Relaxed structures: amorphous B44Si30Al26 oxynitride with 23% N

A learned potential made each cell by melting and quenching, and DFT then relaxed it at 0 K.

A cell of the glass, with its volume free (Al10B17N13O45Si12), relaxed in r2SCAN+rVV10:
97
Lattice="10.5609 0 0 0 10.5609 0 0 0 10.5609" pbc="T T T"
O 5.397 10.052 0.087
N 8.243 10.131 0.112
O 9.482 1.596 0.239
O 0.698 6.097 0.185
B 10.414 2.588 0.266
O 5.914 2.219 0.417
B 1.069 7.332 0.628
B 9.444 0.256 0.652
Si 2.487 2.445 1.036
O 0.859 2.758 1.169
O 2.558 0.926 1.497
B 5.256 10.041 1.491
O 10.372 10.298 1.456
O 3.326 3.472 1.96
O 1.169 7.61 1.954
O 4.2 9.368 2.021
O 6.224 0.094 2.173
Al 1.143 0.392 2.371
O 8.282 4.248 2.561
Al 1.497 6.547 3.221
O 7.005 2.287 3.435
B 7.497 3.489 3.38
Si 3.253 4.167 3.427
N 3.17 5.855 3.365
Si 3.687 9.573 3.539
O 0.501 1.403 3.646
O 2.08 9.97 3.6
Al 8.419 5.606 3.677
O 10.238 5.981 3.719
Al 6.494 0.669 3.861
B 4.077 6.75 4.029
O 8.148 10.47 4.045
O 1.82 3.757 4.065
O 7.755 7.148 4.14
O 3.659 8.069 4.141
O 4.584 0.163 4.316
O 4.561 3.777 4.331
O 7.178 4.446 4.53
Si 0.92 2.558 4.735
N 5.298 6.382 4.702
B 9.145 10.264 4.758
B 10.494 6.42 4.98
O 1.205 7.006 5.034
Si 5.632 4.746 5.067
Si 6.526 7.554 5.142
O 6.056 9.072 5.219
Al 1.424 10.486 5.239
N 10.083 3.29 5.336
N 10.197 10.041 5.577
N 1.9 1.612 5.757
O 6.466 1.045 5.978
O 9.642 6.319 5.998
O 2.252 9.182 6.109
Al 5.139 10.365 6.129
B 9.261 2.99 6.284
Si 1.976 7.675 6.412
O 5.708 4.458 6.643
B 2.911 1.784 6.739
O 6.941 7.275 6.702
O 3.153 6.732 6.913
B 9.814 10.379 6.978
N 3.79 0.696 7.066
O 8.464 10.538 7.158
Si 7.457 1.254 7.304
N 8.412 2.746 7.328
O 3.082 2.974 7.432
Si 10.051 6.65 7.545
O 0.871 7.423 7.569
O 4.8 9.362 7.881
N 0.185 0.038 7.994
B 3.676 10.244 7.989
B 3.459 6.061 8.098
Si 5.81 4.967 8.169
Si 7.448 7.214 8.203
O 9.01 7.613 8.248
O 10.074 5.214 8.285
O 4.832 6.258 8.376
O 7.32 5.579 8.486
B 1.324 10.302 8.48
O 6.684 1.045 8.68
Al 8.801 3.851 8.821
N 2.666 5.097 8.813
Si 3.506 3.564 8.885
N 2.571 9.911 8.921
N 5.205 3.775 9.185
Al 0.924 4.976 9.466
N 6.889 8.159 9.497
Al 5.118 8.693 9.482
O 10.367 3.515 9.793
B 2.529 8.731 9.818
O 7.539 3.553 9.934
O 2.821 2.659 10.037
O 3.641 8 10.037
B 6.226 3.18 10.078
B 7.724 9.065 10.101
O 1.308 8.37 10.296
Al 6.684 0.779 10.416

A cell of the glass, with its volume free (Al10B18N14O45Si12), relaxed in r2SCAN+rVV10:
99
Lattice="10.6812 0 0 0 10.6812 0 0 0 10.6812" pbc="T T T"
O 7.799 2.119 0.025
O 1.372 3.817 0.118
O 5.089 5.375 0.115
Si 9.798 9.194 0.227
Al 4.253 1.936 0.382
Si 8.664 6.363 0.41
O 5.7 3.077 0.639
O 9.919 5.444 0.618
O 3.962 9.399 0.733
O 8.965 7.911 0.751
B 7.153 2.83 0.947
O 0.467 1.539 0.993
O 2.285 6.061 1.176
O 7.369 5.924 1.291
B 0.369 0.334 1.41
Si 1.506 2.815 1.387
O 5.323 7.627 1.428
O 2.951 2.112 1.46
Si 5.735 6.097 1.469
B 4.135 8.318 1.534
N 0.129 9.73 1.523
Al 0.689 5.344 1.564
O 7.655 3.36 2.047
B 2.112 7.093 2.04
O 0.754 7.122 2.482
N 3.124 7.985 2.499
N 0.874 3.783 2.624
O 5.657 5.303 2.853
Al 7.353 4.783 3.027
Al 10.64 8.626 3.232
O 7.182 1.143 3.315
O 8.977 9.249 3.282
O 8.832 5.629 3.426
O 1.031 1.354 3.628
Si 0.406 2.862 3.958
Al 2.973 8.92 4.011
B 7.923 8.883 3.969
O 9.494 2.606 4.081
O 3.351 10.632 4.094
Si 7.939 2.28 4.266
N 6.686 9.629 4.378
B 7.022 0.329 4.464
N 1.161 9.375 4.458
Si 1.826 0.274 4.556
O 7.227 3.761 4.614
Si 8.964 6.554 4.718
N 7.662 7.64 4.736
O 10.306 7.478 4.754
B 6.497 8.395 5.113
O 0.977 3.285 5.441
N 7.602 1.137 5.546
O 3.018 8.04 5.605
Al 1.102 7.949 5.795
O 5.504 7.889 5.923
O 9.094 5.565 6.017
O 1.804 0.91 6.07
O 3.466 3.041 6.385
Al 6.904 4.154 6.384
Si 1.932 2.496 6.524
B 4.084 8.298 6.539
O 0.986 6.344 6.635
O 4.343 9.675 6.817
N 5.843 2.744 6.909
B 4.514 2.32 6.955
Si 7.159 1.685 7.086
O 6.589 5.591 7.186
Si 10.236 5.849 7.16
O 8.233 3.134 7.274
Al 5.949 7.1 7.489
O 0.823 8.88 7.501
B 3.734 10.581 7.6
O 4.163 1.175 7.658
N 4.127 7.336 7.759
B 9.366 3.334 8.101
O 10.09 4.493 8.065
N 9.704 7.243 8.06
O 7.373 8.088 8.142
B 1.37 10.114 8.116
N 1.484 2.605 8.161
B 3.328 6.38 8.202
O 0.441 0.349 8.447
N 7.381 0.673 8.365
O 2.672 10.175 8.409
B 10.655 8.232 8.458
B 0.388 1.738 8.56
B 8.368 7.18 8.595
O 2.656 5.436 8.703
N 9.749 2.202 8.921
Al 7.218 9.69 9.109
Al 2.24 3.844 9.3
Si 8.499 1.15 9.583
O 8.015 6.321 9.577
O 0.161 8.656 9.728
O 5.746 9.143 9.815
O 3.939 3.392 9.934
N 8.708 10.24 10.176
O 4.943 0.573 10.412
B 4.898 9.908 10.531
B 4.94 4.068 10.622

A cell of the glass, with its volume free (Al11B17N14O45Si12), relaxed in r2SCAN+rVV10:
99
Lattice="10.4455 0 0 0 10.4455 0 0 0 10.4455" pbc="T T T"
Si 8.862 6.141 0.206
Al 2.291 2.741 0.535
O 8.914 9.03 0.583
O 2.718 6.429 0.67
N 2.855 0.961 0.773
B 9.524 1.144 0.827
N 5.044 5.464 0.906
O 6.738 3.188 0.979
O 10.178 6.715 0.975
O 5.644 0.855 1.136
Al 1.272 7.454 1.059
Al 1.532 10.157 1.117
O 0.291 0.851 1.346
O 7.834 5.501 1.265
Si 6.454 4.72 1.571
N 8.371 0.844 1.669
Si 6.956 1.767 1.748
Si 3.593 5.472 1.699
O 2.689 3.994 1.905
Al 4.146 0.48 2.061
Si 8.528 9.621 2.058
O 4.024 9.179 2.239
N 1.66 8.735 2.548
O 7.204 9.055 2.803
B 3.086 8.777 3.119
O 9.752 9.247 3.056
O 6.21 4.716 3.161
O 3.22 5.913 3.222
O 6.778 1.982 3.291
O 3.953 1.269 3.512
B 0.519 8.857 3.484
Si 2.303 4.59 3.567
O 0.742 5.062 3.683
B 7.03 8.181 3.872
O 7.707 7.017 3.974
O 1.27 1.428 4.265
Al 7.861 2.606 4.439
O 8.589 4.339 4.407
Al 7.073 5.478 4.45
N 3.387 8.536 4.545
O 2.909 3.65 4.646
Al 2.945 1.899 4.707
O 9.331 1.54 4.764
B 0.229 2.066 4.775
O 0.708 8.577 4.813
Si 10.134 4.688 4.906
N 6.063 8.459 4.937
B 4.652 8.446 5.246
O 0.289 3.286 5.411
Si 2.079 8.204 5.587
N 6.72 2.584 5.794
O 6.244 5.235 5.988
O 10.102 5.786 6.087
O 8.712 9.454 6.133
O 2.065 6.686 6.16
Al 9.397 0.568 6.31
B 6.237 8.103 6.347
N 3.282 1.307 6.449
B 6.822 1.504 6.711
N 4.813 8.112 6.714
Si 6.206 3.836 6.794
O 0.564 0.789 6.851
O 2.149 9.199 6.933
O 5.674 0.815 7.005
B 4.574 1.685 6.976
Si 2.08 0.458 7.194
Si 0.845 6.193 7.17
N 7.283 7.9 7.319
B 8.409 8.842 7.306
N 8.136 1.469 7.416
N 4.788 3.067 7.498
B 8.446 2.904 7.805
O 7.453 3.85 7.929
O 9.755 3.14 8.014
B 4.547 7.672 7.986
O 1.157 4.887 8.058
O 0.624 7.429 8.163
B 3.989 3.481 8.611
B 6.994 7.31 8.599
N 8.954 9.301 8.577
Al 1.852 8.583 8.685
O 2.295 0.243 8.822
O 5.586 7.022 8.8
O 3.419 7.608 8.79
Al 8.392 0.53 9.009
Si 0.119 4.093 9.049
O 3.825 4.759 8.961
O 4.528 0.258 9.518
O 3.367 2.49 9.477
O 9.406 5.043 9.619
O 6.852 0.224 9.672
N 7.953 7.271 9.678
B 8.641 8.554 9.748
B 3.3 0.902 9.755
Al 4.207 6.187 9.814
O 9.345 1.549 10.005
B 5.681 0.437 10.188
O 0.927 3.436 10.253
O 1.454 8.813 10.386

A cell of the glass, with its volume free (Al10B17N13O45Si12), relaxed in r2SCAN+rVV10:
97
Lattice="10.5339 0 0 0 10.5339 0 0 0 10.5339" pbc="T T T"
Si 10.452 10.252 0.072
O 6.58 9.377 0.237
B 7.914 9.256 0.29
O 0.303 8.594 0.458
B 1.827 8.546 0.635
O 2.338 9.754 0.574
O 4.635 0.95 0.745
O 2.426 7.38 0.783
O 8.511 8.121 0.829
B 9.77 7.645 0.936
O 5.467 6.174 0.958
Al 2.757 0.859 1.178
O 0.23 0.561 1.432
Al 2.432 4.003 1.355
Al 4.034 7.089 1.399
Al 5.478 10.009 1.411
O 10.118 6.498 1.46
B 5.091 5.16 1.772
O 2.615 2.442 2.085
O 9.485 2.396 2.075
N 3.652 5.269 2.139
O 5.87 4.138 2.184
O 4.596 8.602 2.163
B 9.758 1.078 2.251
O 1.429 4.761 2.645
Al 10.316 5.363 2.753
O 3.076 0.223 2.915
B 8.513 3.017 2.861
N 6.112 10.259 3.065
N 9.071 0.287 3.249
N 7.31 2.281 3.224
B 2.647 5.346 3.171
N 8.826 4.346 3.286
B 5.371 9.017 3.501
Si 5.967 3.294 3.588
Si 7.367 0.636 3.657
Al 3.014 1.919 3.788
O 6.265 7.924 3.802
O 0.995 9.834 3.827
O 4.578 2.663 4.044
O 0.207 6.497 4.124
O 9.294 8.377 4.198
B 7.969 4.954 4.258
Si 2.643 9.825 4.28
Si 10.009 9.837 4.278
O 2.748 5.879 4.367
B 9.521 7.055 4.383
O 4.324 9.132 4.58
O 1.574 2.858 4.707
N 8.345 6.301 4.682
N 6.685 4.371 4.77
Si 7.064 7.348 5.011
O 2.747 0.697 5.185
O 7.276 0.47 5.317
O 2.263 8.49 5.34
Al 1.71 6.81 5.399
B 0.685 3.239 5.511
O 9.673 10.195 5.872
N 6.11 6.598 6.191
N 10.294 3.783 6.325
Si 6.096 4.911 6.289
Al 3.874 8.331 6.291
O 7.562 8.51 6.254
Si 8.121 10.132 6.352
O 0.545 6.536 6.653
O 3.349 6.665 6.75
Al 3.061 1.036 6.859
O 4.398 2.134 6.944
N 4.691 4.531 7.177
O 3.436 9.866 7.274
O 7.409 4.558 7.389
Si 0.252 5.163 7.393
Si 6.548 7.651 7.452
Al 8.973 3.489 7.622
B 3.809 5.65 7.58
N 5.227 8.542 7.74
O 1.785 1.616 7.82
B 4.571 3.162 7.786
O 7.732 10.422 7.87
O 1.584 4.558 8.053
B 8.165 5.623 8.142
B 4.572 9.728 8.084
N 9.44 5.136 8.415
O 7.569 6.835 8.42
O 8.939 2.052 8.508
O 4.834 0.192 8.918
O 3.431 5.635 8.921
B 1.605 1.205 9.099
Si 8.085 0.859 9.155
O 4.706 2.912 9.165
B 2.3 4.898 9.186
O 0.613 0.218 9.269
Si 5.179 1.477 9.801
O 6.794 1.551 9.847
O 2.32 1.626 10.159
N 8.785 10.305 10.3
O 1.894 4.482 10.375

A cell of the glass, with its volume free (Al11B19N14O48Si12), relaxed in r2SCAN+rVV10:
104
Lattice="10.8756 0 0 0 10.8756 0 0 0 10.8756" pbc="T T T"
N 2.018 9.145 0.009
B 5.737 5.343 0.086
O 2.557 1.202 0.249
O 1.191 6.129 0.308
N 6.785 8.812 0.362
O 9.496 4.528 0.625
O 6.812 4.866 0.823
Si 8.269 5.571 0.786
Al 1.928 4.839 1.116
Al 6.304 1.124 1.374
O 3.686 9.885 1.362
O 7.484 2.366 1.592
Si 2.137 9.235 1.748
B 9.912 4.026 1.82
Si 7.138 9.255 1.942
Al 2.857 0.836 1.979
O 0.411 3.877 2.041
O 4.742 1.48 2.135
O 8.621 6.34 2.213
O 8.941 8.785 2.184
O 1.435 10.545 2.294
O 2.353 2.489 2.522
O 2.199 7.848 2.485
N 6.854 10.729 2.503
N 2.835 5.443 2.618
B 8.285 7.519 2.679
B 7.942 2.781 2.765
N 8.992 3.747 2.901
B 2.236 6.629 3.166
Si 1.043 2.898 3.317
N 7.084 8.037 3.281
B 9.652 9.346 3.339
Si 4.622 1.549 3.778
O 3.323 0.584 3.882
O 10.427 8.395 3.874
N 9.339 10.641 3.874
B 10.255 0.759 3.962
O 7.481 2.213 4.003
Al 3.442 4.399 4.005
Al 7.498 0.322 4.141
N 0.073 1.838 4.067
B 9.062 4.606 4.067
O 4.568 3.069 4.201
O 10.241 5.317 4.181
O 1.632 3.958 4.492
N 1.554 6.685 4.497
B 7.048 8.243 4.723
O 5.686 0.714 4.798
O 1.742 9.396 4.875
N 8.006 4.797 4.999
Si 0.743 5.286 5.009
Si 0.789 8.161 4.957
B 5.54 10.244 5.324
Al 2.877 10.545 5.331
N 6.876 9.616 5.373
O 3.926 5.223 5.46
Al 7.248 3.21 5.569
O 7.341 7.198 5.556
O 4.399 9.744 5.714
B 8.073 6.02 5.794
O 0.101 8.03 6.425
O 2.408 0.79 6.542
O 8.013 1.893 6.523
O 5.966 3.842 6.624
O 0.419 5.036 6.553
Si 4.749 4.843 6.758
O 8.868 6.152 6.887
Al 7.313 9.559 7.293
B 1.376 0.674 7.377
O 0.54 10.454 7.399
Si 9.994 5.164 7.54
O 9.003 9.429 7.549
Si 10.565 9.098 7.601
O 9.273 3.751 7.731
N 4.832 6.335 7.713
Si 8.589 2.331 7.981
O 3.59 4.467 8.032
B 5.612 7.399 8.03
O 6.447 0.019 8.276
O 1.154 1.675 8.309
B 3.543 5.929 8.306
N 6.376 8.393 8.389
O 9.688 1.429 8.767
O 2.523 6.549 8.8
O 10.503 5.671 8.928
O 4.676 2.112 9.008
O 7.315 2.459 8.992
Si 6.101 1.412 9.13
N 0.294 8.39 9.079
B 0.086 1.723 9.176
Al 3.83 3.498 9.587
Al 0.926 6.555 9.56
O 4.227 9.677 9.821
Al 5.974 9.709 9.783
B 1.106 8.932 9.944
O 0.403 2.07 10.462
O 6.159 0.605 10.582
O 4.74 4.554 10.576
O 5.736 6.693 10.644
O 8.119 6.802 10.619
O 2.333 3.519 10.653
B 1.76 2.197 10.761
B 6.89 7.453 10.768
B 3.416 9.636 10.839

A cell of the glass, with its volume free (Al10B18N14O45Si12), relaxed in r2SCAN+rVV10:
99
Lattice="10.3618 0 0 0 10.3618 0 0 0 10.3618" pbc="T T T"
O 3.394 1.325 0.037
O 6.646 7.333 0.072
O 0.53 5.669 0.199
Al 8.996 9.49 0.269
Si 9.491 6.523 0.383
N 2.678 3.848 0.464
Si 5.268 7.951 0.609
O 0.98 1.751 0.691
O 1.72 8.959 0.834
Si 2.483 2.235 1.047
O 4.312 6.718 1.048
O 7.518 9.994 0.978
Si 1.564 4.952 1.252
Si 10.07 1.442 1.605
N 8.851 2.627 1.568
O 10.093 10.07 1.643
Al 7.026 2.435 1.757
B 6.482 9.996 1.79
O 9.459 7.159 1.906
B 1.002 9.398 1.859
N 5.545 8.959 1.976
O 2.321 6.107 2.118
B 3.449 6.881 2.105
O 0.708 4.061 2.249
O 6.279 0.903 2.488
O 2.876 1.669 2.458
N 6.585 3.77 2.909
B 4.551 8.954 3.043
Al 9.646 3.559 3.127
B 7.343 5.02 3.138
N 3.582 7.9 3.106
O 0.076 1.696 3.247
N 8.738 5.176 3.231
B 9.295 6.618 3.24
O 1.298 9.393 3.235
B 5.331 0.957 3.594
O 6.525 6.157 3.556
Al 3.221 2.278 4.004
O 0.4 6.812 3.961
N 4.649 10.104 3.966
B 5.921 3.368 4.114
O 2.419 3.787 4.073
O 8.463 7.481 4.126
Al 2.062 7.916 4.141
N 5.05 2.201 4.204
Al 0.853 0.482 4.263
O 4.098 5.413 4.302
B 7.237 7.063 4.433
B 3.21 4.515 4.848
O 2.445 0.968 4.975
B 0.785 6.165 5.124
Si 5.434 5.759 5.183
N 8.436 2.97 5.301
N 6.223 4.242 5.31
Si 3.705 10.278 5.415
O 10.192 10.253 5.457
O 1.989 6.674 5.562
N 6.396 7.123 5.608
O 2.904 8.852 5.605
B 7.612 4.134 5.653
O 0.054 5.183 5.707
O 3.246 4.095 6.182
O 8.167 5.103 6.489
B 9.419 5.599 6.571
O 4.474 0.395 6.698
Si 8.341 2.209 6.738
O 4.34 6.088 6.681
B 9.939 10.258 6.772
Al 3.21 7.573 6.888
B 3.564 5.01 7.112
Si 6.461 7.533 7.287
N 9.327 1.045 7.408
O 9.717 6.593 7.446
O 5.048 8.36 7.486
O 10.271 9.176 7.541
O 7.785 8.445 7.582
O 7.043 2.523 7.665
Si 9.306 8.01 8.101
Al 4.689 9.935 8.278
O 3.055 4.99 8.361
O 6.626 6.271 8.353
O 2.382 7.694 8.365
O 2.466 2.346 8.504
O 2.8 10.291 8.64
B 9.429 1.479 8.807
Si 6.069 2.26 8.957
O 9.38 2.844 8.964
O 4.828 3.296 8.952
O 5.743 0.712 9.052
B 2.831 1.2 9.141
Si 3.252 3.641 9.218
B 7.137 6.291 9.646
Al 2.581 8.779 9.658
O 9.414 0.62 9.833
N 9.414 7.95 9.786
O 4.388 8.845 9.914
N 8.211 5.459 10.199
O 6.886 2.739 10.329
Al 8.531 3.643 10.263
